Relaxed structures: Ca3TiCAs2

Hydrostatic pressure was applied to Ca3TiCAs2. The atoms and the lattice relaxed at each pressure.

Ca3TiCAs2 (P-6m2), spin-polarized, not the ground state, unstable to distortion according to a learned potential, relaxed in PBE:
{"group": "P-6m2", "cell": {"a": 3.81, "c": 12.945}, "sites": [["As", "2g", 0, 0, 0.3464], ["C", "1e", "2/3", "1/3", 0], ["Ca", "1d", "1/3", "2/3", 0.5], ["Ca", "2i", "2/3", "1/3", 0.2061], ["Ti", "1a", 0, 0, 0]]}

Ca3TiCAs2 (P-6m2), at 1 GPa, spin-polarized, not the ground state, relaxed in PBE:
{"group": "P-6m2", "cell": {"a": 3.782, "c": 12.9}, "sites": [["As", "2g", 0, 0, 0.3464], ["C", "1e", "2/3", "1/3", 0], ["Ca", "1d", "1/3", "2/3", 0.5], ["Ca", "2i", "2/3", "1/3", 0.2053], ["Ti", "1a", 0, 0, 0]]}

Ca3TiCAs2 (P-6m2), at 2 GPa, spin-polarized, not the ground state, relaxed in PBE:
{"group": "P-6m2", "cell": {"a": 3.756, "c": 12.86}, "sites": [["As", "2g", 0, 0, 0.3463], ["C", "1e", "2/3", "1/3", 0], ["Ca", "1d", "1/3", "2/3", 0.5], ["Ca", "2i", "2/3", "1/3", 0.2046], ["Ti", "1a", 0, 0, 0]]}

Ca3TiCAs2 (P-6m2), at 4 GPa, spin-polarized, not the ground state, relaxed in PBE:
{"group": "P-6m2", "cell": {"a": 3.709, "c": 12.784}, "sites": [["As", "2g", 0, 0, 0.3463], ["C", "1e", "2/3", "1/3", 0], ["Ca", "1d", "1/3", "2/3", 0.5], ["Ca", "2i", "2/3", "1/3", 0.2034], ["Ti", "1a", 0, 0, 0]]}
